Relaxed crystal structures

K2SeS4 (C2/m), relaxed in r2SCAN+rVV10:
{"group": "C2/m", "cell": {"a": 10.227, "b": 7.823, "c": 4.797, "beta": 114.28}, "sites": [["K", "4i", 0.3195, 0, 0.6672], ["Se", "2a", 0, 0, 0], ["S", "8j", 0.076, 0.2337, 0.723]]}

CaLa2S4 (I-42d), relaxed in r2SCAN+rVV10:
{"group": "I-42d", "cell": {"a": 8.646, "c": 8.706}, "sites": [["Ca", "4a", 0, 0, 0], ["La", "8d", 0.6303, 0.25, 0.125], ["S", "16e", 0.9272, 0.1801, 0.3029]]}

Pb2GeS4 (P21), relaxed in r2SCAN+rVV10:
{"group": "P2_1", "cell": {"a": 6.628, "b": 6.787, "c": 8.287, "beta": 109.1}, "sites": [["Pb", "2a", 0.2311, 0.275, 0.5448], ["Pb", "2a", 0.2619, 0.3101, 0.0641], ["Ge", "2a", 0.2147, 0.7288, 0.2966], ["S", "2a", 0.4031, 0.6852, 0.5699], ["S", "2a", 0.422, 0.7066, 0.1344], ["S", "2a", 0.9863, 0.4806, 0.222], ["S", "2a", 0.0094, -0.0082, 0.2423]]}

La2SnS4 (Cc), relaxed in r2SCAN+rVV10:
{"group": "Cc", "cell": {"a": 8.691, "b": 12.251, "c": 7.728, "beta": 124.2}, "sites": [["Sn", "4a", 0.886, 0.8659, 0.802], ["La", "4a", 0.4411, 0.0692, 0.6812], ["La", "4a", 0.5238, 0.6843, 0.8739], ["S", "4a", 0.1954, 0.766, 0.8513], ["S", "4a", 0.0963, 0.0116, 0.6324], ["S", "4a", 0.662, 0.9166, 0.0142], ["S", "4a", 0.413, 0.8223, 0.5133]]}

PbLa2S4 (Cc), relaxed in r2SCAN+rVV10:
{"group": "Cc", "cell": {"a": 8.792, "b": 12.435, "c": 7.617, "beta": 125.83}, "sites": [["La", "4a", 0.875, 0.8755, 0.75], ["Pb", "4a", 0.4425, 0.0601, 0.6187], ["La", "4a", 0.5754, 0.6864, 0.8927], ["S", "4a", 0.2394, 0.7539, 0.8615], ["S", "4a", 0.1202, 0.003, 0.6478], ["S", "4a", 0.7135, 0.9211, 0.0174], ["S", "4a", 0.4597, 0.8146, 0.5154]]}

La2SnS4 (Cc), relaxed in r2SCAN+rVV10:
{"group": "Cc", "cell": {"a": 8.768, "b": 12.637, "c": 7.678, "beta": 127.02}, "sites": [["La", "4a", 0.875, 0.8751, 0.75], ["Sn", "4a", 0.4363, 0.0597, 0.5663], ["La", "4a", 0.5877, 0.6835, 0.9037], ["S", "4a", 0.2571, 0.7607, 0.8753], ["S", "4a", 0.1239, 0.0026, 0.6602], ["S", "4a", 0.7176, 0.9186, 0.0281], ["S", "4a", 0.4712, 0.8066, 0.5253]]}

Sn2SiS4 (P21), relaxed in r2SCAN+rVV10:
{"group": "P2_1", "cell": {"a": 6.335, "b": 6.687, "c": 8.667, "beta": 111.67}, "sites": [["Sn", "2a", 0.2367, 0.28, 0.5334], ["Sn", "2a", 0.2845, 0.3258, 0.0711], ["Si", "2a", 0.1874, 0.7037, 0.2838], ["S", "2a", 0.3761, 0.6726, 0.5448], ["S", "2a", 0.4186, 0.707, 0.157], ["S", "2a", 0.9856, 0.4454, 0.2005], ["S", "2a", -0.0226, 0.9585, 0.2313]]}

PbLa2S4 (P-4), relaxed in r2SCAN+rVV10:
{"group": "P-4", "cell": {"a": 8.766, "c": 8.787}, "sites": [["Pb", "4h", 0.6235, 0.2581, 0.1162], ["La", "4h", 0.1167, 0.7418, 0.628], ["La", "1a", 0, 0, 0], ["La", "1d", 0.5, 0.5, 0.5], ["La", "2g", 0, 0.5, 0.2404], ["S", "4h", 0.9371, 0.1771, 0.3082], ["S", "4h", 0.4185, 0.6799, 0.792], ["S", "4h", 0.5766, 0.1769, 0.4529], ["S", "4h", 0.0656, 0.6812, 0.9487]]}

PbLa2S4 (Pnma), relaxed in r2SCAN+rVV10:
{"group": "Pnma", "cell": {"a": 11.869, "b": 4.263, "c": 14.688}, "sites": [["Pb", "4c", 0.7476, 0.25, 0.6567], ["La", "4c", 0.4392, 0.25, 0.1108], ["La", "4c", 0.395, 0.25, 0.5996], ["S", "4c", 0.2318, 0.25, 0.199], ["S", "4c", 0.1563, 0.25, 0.4925], ["S", "4c", 0.4784, 0.25, 0.7885], ["S", "4c", 0.4425, 0.25, 0.4099]]}
